Relaxed point defects in LaAu3O6 (C2/c)

Each is one defect in a periodic cell, named by the atoms that it adds and removes. Nearby atoms may have rearranged, and its site needn't be the most stable one. Unless it was free, the lattice is the bulk crystal's, which may come from another functional.

N in place of one O atom (Au36La12NO71, charge +1), loosely relaxed in r2SCAN:
120
Lattice="0 10.1321 0 4.305 0 -13.1947 -13.0722 5.0661 -0.0517" pbc="T T T"
Au -2.069 2.733 -13.197
Au -0.195 4.796 -13.168
Au 2.129 7.527 -13.197
O -5.833 5.815 -12.802
O 2.906 5.729 -12.744
O -1.259 11.038 -12.688
O 3.931 8.226 -12.601
O -4.888 8.335 -12.618
La -3.569 6.472 -12.064
La 1.147 1.083 -11.963
La -7.681 11.379 -12.033
O -6.103 13.425 -11.969
O 2.597 3.222 -11.917
O -1.754 8.325 -11.917
O -5.278 10.94 -11.659
O 3.485 0.704 -11.596
N -0.79 5.518 -11.412
Au -6.644 5.022 -11.087
Au -8.807 7.538 -11.108
Au -2.217 10.144 -11.082
Au -4.44 12.669 -11.119
Au 2.104 4.97 -11.034
Au -0.134 7.463 -11.004
O -3.746 4.363 -10.644
O -1.253 4.838 -10.554
O -8.098 9.348 -10.621
O 0.625 9.293 -10.558
O -7.179 6.76 -10.263
O -2.802 11.877 -10.274
O 1.529 6.69 -10.19
O 0.625 1.663 -9.665
O -3.708 6.769 -9.675
O -8.091 11.806 -9.671
O -2.882 9.379 -9.352
O -7.234 4.289 -9.331
O 1.447 4.262 -9.288
Au 2.222 2.485 -8.78
Au -4.311 5.047 -8.849
Au -2.13 7.604 -8.775
Au -8.675 10.08 -8.848
Au 0.038 10.085 -8.806
Au -6.477 12.634 -8.828
O -9.998 5.834 -8.262
O -5.629 10.917 -8.251
O -1.27 5.91 -8.135
O -4.834 3.304 -7.984
O -9.215 8.347 -7.973
La -7.611 6.322 -7.894
O -0.496 8.375 -7.903
La -3.25 11.405 -7.899
La 1.123 6.327 -7.803
O -1.794 3.23 -7.287
O -6.142 8.276 -7.336
O -10.506 13.339 -7.324
O -5.145 5.79 -7.137
O -9.5 10.85 -7.142
O -0.799 10.873 -7.123
Au -6.552 10.123 -6.673
Au -8.733 12.657 -6.669
Au -0.024 2.536 -6.632
Au -2.213 5.071 -6.6
Au -4.381 7.594 -6.65
Au 2.154 10.124 -6.621
O -7.967 4.33 -6.195
O -3.604 9.396 -6.182
O 0.751 4.332 -6.138
O 1.744 1.844 -5.975
O -6.964 11.972 -6.016
O -2.633 6.912 -5.938
La -5.515 3.782 -5.425
O -8.266 6.834 -5.37
La -9.856 8.857 -5.433
La -1.159 8.86 -5.378
O 0.439 6.826 -5.298
O -3.926 11.885 -5.345
O -7.467 9.334 -5.088
O -3.133 4.257 -5.036
O 1.234 9.337 -5.038
Au -2.291 2.535 -4.472
Au -8.796 5.104 -4.489
Au -6.621 7.613 -4.512
Au -4.451 10.142 -4.477
Au -10.984 12.685 -4.513
Au -0.09 5.085 -4.43
O -5.865 5.823 -4.013
O -10.217 10.898 -4.011
O -1.547 10.875 -3.954
O -9.364 13.503 -3.675
O -0.677 3.352 -3.62
O -5.008 8.412 -3.647
O -5.934 3.368 -3.056
O -10.251 8.432 -3.067
O -1.547 8.406 -3.019
O -9.373 5.842 -2.718
O -0.689 5.806 -2.662
O -5.087 10.85 -2.721
Au -10.823 10.163 -2.256
Au -4.346 2.492 -2.198
Au -6.472 5.129 -2.245
Au -8.626 7.644 -2.22
Au 0.077 7.602 -2.179
Au -2.13 10.127 -2.197
O -12.141 14.397 -1.699
O -3.541 4.198 -1.6
O -7.763 9.361 -1.634
O -6.974 6.872 -1.362
O -11.34 11.898 -1.38
O -2.703 1.716 -1.315
La -1.085 3.772 -1.275
La -5.37 8.841 -1.276
La -9.726 13.897 -1.323
O -12.688 6.885 -0.75
O -8.204 12.005 -0.651
O -11.708 9.399 -0.573
O -7.328 4.436 -0.52
O -3.988 6.845 -0.487
O -2.935 9.331 -0.484
Au -10.943 7.607 -0.099
Au -8.675 10.173 -0.057
Au -13.041 15.151 -0.098

N in place of one O atom (Au36La12NO71, atomic moments summing to 0.7 μB), loosely relaxed in r2SCAN:
120
Lattice="0 10.1321 0 4.305 0 -13.1947 -13.0722 5.0661 -0.0517" pbc="T T T"
Au -2.228 2.531 -13.216
Au -0.035 5.071 -13.195
O -5.842 5.794 -12.772
O 2.912 5.794 -12.735
O -1.458 10.854 -12.747
O -4.85 8.294 -12.576
O -0.462 3.212 -12.54
O 3.898 8.285 -12.534
La 1.002 1.258 -11.959
La -3.46 6.351 -11.984
La -7.717 11.399 -12.008
O 2.603 3.291 -11.899
O -1.777 8.334 -11.922
O -6.12 13.423 -11.934
N -0.946 5.866 -11.658
O 3.394 0.784 -11.608
O -5.327 10.92 -11.646
Au -6.659 5.023 -11.058
Au -0.111 7.55 -11.056
Au -8.83 7.57 -11.091
Au -4.477 12.638 -11.075
Au 2.092 5.03 -11.024
Au -2.294 10.081 -11.045
O -3.728 4.3 -10.568
O -8.072 9.361 -10.586
O 0.616 9.388 -10.551
O -7.221 6.754 -10.236
O 1.524 6.762 -10.206
O -2.864 11.816 -10.227
O 0.599 1.716 -9.595
O -3.751 6.758 -9.615
O -8.1 11.823 -9.639
O -7.238 4.296 -9.289
O 1.484 4.307 -9.261
O -2.889 9.361 -9.278
Au 2.226 2.513 -8.751
Au -4.322 5.026 -8.8
Au -2.13 7.575 -8.773
Au -8.67 10.091 -8.821
Au 0.032 10.112 -8.787
Au -6.485 12.636 -8.788
O -10.004 5.854 -8.235
O -1.281 5.853 -8.203
O -5.643 10.914 -8.216
O -4.845 3.288 -7.926
La -7.613 6.329 -7.869
O -9.198 8.356 -7.947
O -0.487 8.363 -7.922
La -3.253 11.395 -7.855
La 1.111 6.337 -7.837
O -1.792 3.217 -7.276
O -6.151 8.279 -7.284
O -10.503 13.351 -7.306
O -5.156 5.792 -7.094
O -9.508 10.861 -7.118
O -0.801 10.863 -7.07
Au -0.026 2.534 -6.605
Au -10.918 5.067 -6.649
Au -2.202 5.065 -6.619
Au -4.381 7.596 -6.623
Au -6.56 10.129 -6.629
Au -8.737 12.665 -6.641
O -7.965 4.336 -6.164
O 0.752 4.339 -6.138
O -3.61 9.4 -6.148
O -2.611 6.915 -5.963
O -6.97 11.98 -5.976
O 1.742 1.85 -5.94
La -5.509 3.798 -5.381
La -9.868 8.866 -5.41
La -1.151 8.869 -5.376
O -8.276 6.839 -5.333
O 0.443 6.843 -5.305
O -3.919 11.903 -5.316
O -3.12 4.28 -5.036
O -7.478 9.344 -5.045
O 1.241 9.347 -5.011
Au -2.274 2.558 -4.463
Au -8.801 5.101 -4.459
Au -6.633 7.622 -4.473
Au -10.987 12.69 -4.496
Au -0.088 5.105 -4.435
Au -4.448 10.165 -4.441
O -5.886 5.83 -3.962
O -10.238 10.897 -3.992
O -1.525 10.898 -3.956
O -0.655 3.371 -3.62
O -5.018 8.433 -3.624
O -9.369 13.499 -3.645
O -5.904 3.373 -3.019
O -10.259 8.436 -3.046
O -1.541 8.438 -3.015
O -9.397 5.83 -2.694
O -0.684 5.835 -2.671
O -5.05 10.892 -2.679
Au -4.289 2.55 -2.175
Au -6.474 5.101 -2.194
Au -8.648 7.623 -2.189
Au 0.07 7.625 -2.16
Au -10.833 10.167 -2.229
Au -2.116 10.166 -2.193
O -3.438 4.263 -1.612
O -7.803 9.345 -1.621
O -12.155 14.411 -1.64
O -11.36 11.904 -1.354
O -2.648 1.765 -1.317
La -1.07 3.802 -1.26
O -7.01 6.837 -1.318
La -5.41 8.867 -1.26
La -9.766 13.926 -1.284
O -12.677 6.914 -0.724
O -3.927 6.914 -0.698
O -8.299 11.982 -0.695
O -7.311 4.337 -0.488
O -11.678 9.405 -0.527
O -2.948 9.399 -0.487
Au -10.916 7.601 -0.056
Au -2.17 7.599 -0.012
Au -8.72 10.137 -0.039
Au -0.002 10.132 -0.004

N in place of one O atom (Au72La24NO143, charge -1), loosely relaxed in r2SCAN:
240
Lattice="4.3574 15.1982 0.0172 -8.6624 -5.0661 13.1774 8.7671 -5.0661 13.2464" pbc="T T T"
O 2.948 10.862 0.486
O 3.945 13.347 0.673
O 2.636 8.361 1.314
Au -0.08 2.509 2.158
Au 2.112 10.097 2.191
O 0.678 4.3 2.662
O 1.532 1.694 3.004
O 0.658 6.762 3.611
O 5.002 11.822 3.623
O 1.524 -0.78 3.962
O 1.52 9.368 3.958
Au 0.09 5.029 4.429
Au 4.438 10.091 4.442
Au 2.274 7.574 4.462
Au 6.633 12.618 4.487
O -1.224 0.785 5.015
O 3.113 5.849 5.03
O -0.43 3.291 5.304
O 3.917 8.353 5.321
La 1.195 1.261 5.366
La 5.511 6.313 5.381
La 1.153 11.399 5.377
O -1.745 -1.851 5.94
O 2.607 3.22 5.969
O 6.968 8.271 5.988
O -0.746 5.796 6.136
O 3.604 10.858 6.149
O 3.61 0.72 6.166
Au -2.146 0.001 6.597
Au 4.376 2.536 6.634
Au 2.204 5.068 6.622
Au 0.025 7.601 6.611
Au 6.552 10.12 6.642
Au 4.379 12.661 6.627
O 0.795 -0.734 7.083
O 5.158 4.348 7.106
O 0.798 9.404 7.085
O 6.138 1.841 7.311
O -2.554 1.85 7.255
O 1.794 6.92 7.276
O 6.14 11.969 7.301
La 3.264 -1.264 7.828
La -1.092 3.796 7.84
O 0.494 1.771 7.913
O 4.846 6.841 7.933
La 3.26 8.866 7.858
O 0.486 11.908 7.912
O 9.204 11.9 7.962
O -3.07 -0.781 8.181
O 5.641 -0.79 8.245
O 1.291 4.283 8.21
O 5.642 9.344 8.235
Au -2.226 -2.505 8.751
Au -0.036 0.035 8.788
Au 2.135 2.556 8.777
Au 4.321 5.105 8.809
Au -2.223 7.626 8.759
Au 6.49 7.618 8.793
Au -0.039 10.171 8.79
Au 8.675 10.166 8.831
O 2.885 0.763 9.276
O -1.469 5.833 9.259
O 7.246 5.826 9.289
O 2.881 10.899 9.269
O -0.614 -1.694 9.606
O 3.746 3.374 9.63
O -0.612 8.442 9.613
O 8.104 8.432 9.647
O -5.856 -1.691 10.188
O 2.864 -1.694 10.218
O -1.493 3.375 10.207
O 7.225 3.371 10.232
O 2.867 8.437 10.222
O -0.634 0.769 10.55
O 8.077 0.77 10.592
O 3.72 5.832 10.577
O -0.639 10.903 10.551
O 8.075 10.898 10.592
Au -4.236 -2.506 11.035
Au 2.291 0.036 11.04
Au -2.064 5.108 11.026
Au 2.292 10.171 11.037
Au 4.473 -2.508 11.074
Au 0.121 2.558 11.06
Au 8.834 2.561 11.091
Au 6.651 5.099 11.052
Au 4.479 7.622 11.076
Au 11.003 10.166 11.079
O -3.394 -0.78 11.605
O 5.32 -0.786 11.648
O 0.967 4.282 11.628
O -3.39 9.348 11.613
O 5.326 9.345 11.643
O 9.682 4.282 11.665
O -2.587 -3.286 11.88
O 6.117 -3.294 11.936
O 1.763 1.772 11.919
O -2.589 6.845 11.901
O 6.123 6.836 11.934
La -1.005 -1.266 11.982
La 7.708 -1.265 12.007
La -5.356 3.804 11.956
La 3.352 3.802 11.989
La -0.994 8.88 11.988
La 7.707 8.867 12.007
O -3.895 1.86 12.539
O 0.466 -3.216 12.553
O 4.817 1.851 12.578
O 0.46 6.918 12.558
O 9.173 6.916 12.596
O 1.459 -0.728 12.75
O -2.9 4.345 12.732
O 1.464 9.401 12.739
O 5.815 4.338 12.763
O 10.168 9.403 12.786
Au 0.054 -5.062 13.214
Au 8.761 -5.067 13.248
Au -6.496 -2.529 13.185
Au 2.231 -2.532 13.222
Au -4.312 0.007 13.189
Au 4.406 0.002 13.233
Au -2.125 2.539 13.202
Au 6.585 2.534 13.24
Au 0.052 5.068 13.215
Au 8.764 5.067 13.249
Au 2.233 7.601 13.217
Au 10.943 7.599 13.259
O -5.73 -4.334 13.66
O 3.004 -4.337 13.697
O -1.348 0.737 13.664
O 7.356 0.731 13.715
O 3.004 5.793 13.697
O -4.734 -1.835 13.839
O 3.998 -1.847 13.89
O -0.356 3.219 13.87
O 8.354 3.217 13.904
O 4.003 8.283 13.883
La -3.264 -3.791 14.495
La 5.457 -3.794 14.473
O -1.638 -1.755 14.503
O 7.044 -1.77 14.542
La 1.097 1.262 14.471
La 9.816 1.264 14.492
O 2.697 3.292 14.53
La -3.247 6.337 14.451
La 5.454 6.334 14.473
O -1.657 8.358 14.514
O 7.052 8.356 14.545
O -0.845 -4.277 14.804
O 7.842 -4.279 14.83
O -5.229 0.791 14.775
O 3.494 0.787 14.821
O -0.864 5.851 14.801
O 7.847 5.852 14.835
Au -4.381 2.511 15.349
Au -6.548 -5.106 15.374
Au 2.172 -5.103 15.406
Au -0.009 -2.554 15.377
Au -2.186 -0.025 15.38
Au 6.524 -0.035 15.423
Au 4.339 2.51 15.389
Au 2.171 5.03 15.406
Au -0.013 7.578 15.377
Au 8.694 7.575 15.406
O -3.603 -5.833 15.843
O 5.095 -5.833 15.894
O 0.748 -0.766 15.891
O -3.625 4.3 15.855
O 5.097 4.3 15.896
O 1.611 -3.371 16.222
O -2.764 1.707 16.197
O 5.954 1.697 16.243
O 1.606 6.763 16.222
O 10.308 6.762 16.258
O 5.079 -3.371 16.841
N -3.695 -3.34 16.824
O 0.715 1.704 16.824
O 5.073 6.762 16.84
O -2.768 -0.745 17.148
O 1.579 -5.831 17.171
O 5.937 -0.766 17.19
O 1.577 4.307 17.172
Au -4.206 -5.092 17.615
Au 4.498 -5.1 17.659
Au -2.067 -2.573 17.65
Au 6.696 -2.559 17.693
Au 0.159 -0.037 17.66
Au 2.329 2.516 17.675
Au 4.499 5.032 17.66
Au 6.687 7.576 17.692
O 3.175 0.791 18.249
O -1.203 5.816 18.221
O -1.19 -4.28 18.254
O 7.531 5.85 18.26
O -4.757 -6.899 18.54
O 3.973 -6.838 18.532
O -0.333 -1.766 18.547
O 3.976 3.295 18.536
La 1.173 -3.779 18.583
La 5.561 1.265 18.607
La 1.179 6.351 18.589
O -1.693 -6.921 19.173
O 2.677 -1.845 19.183
O 7.022 3.215 19.193
O 3.666 -4.331 19.362
O -0.693 0.732 19.355
O 3.663 5.797 19.365
Au 0.079 -7.599 19.825
Au -2.108 -5.072 19.829
Au 4.442 -2.53 19.84
Au 2.265 0.003 19.84
Au 0.079 2.533 19.827
Au 6.615 5.067 19.847
O 0.852 -5.796 20.305
O 5.218 -0.727 20.318
O 0.85 4.338 20.303
O 1.851 1.855 20.491
O 6.21 6.918 20.502
La -1.052 -1.279 21.014
La 3.306 -6.323 21.067
O 0.546 -3.293 21.136
O 4.901 1.777 21.146
La 3.306 3.806 21.068
O 1.346 -0.781 21.425
O 5.699 4.284 21.435
Au -2.174 -7.579 21.978
Au 0.016 -5.028 22.008
Au 2.188 -2.507 21.989
Au 4.377 0.04 22.021
O 2.943 -4.298 22.492
O 2.942 5.827 22.494
O -0.558 -6.761 22.823
O 3.804 -1.692 22.837
O 2.917 3.37 23.439
O 3.776 0.769 23.783
Au 2.339 -5.026 24.254
Au 4.534 2.56 24.289
O 1.815 -3.289 25.132
O 0.5 -8.283 25.771
O 1.498 -5.79 25.957
